Relaxed crystal structures

MgGeAs2 (I-42d), relaxed in vdW-DF-cx:
{"group": "I-42d", "cell": {"a": 5.985, "c": 11.054}, "sites": [["Mg", "4a", 0, 0, 0], ["Ge", "4b", 0, 0, 0.5], ["As", "8d", 0.2749, 0.25, 0.125]]}
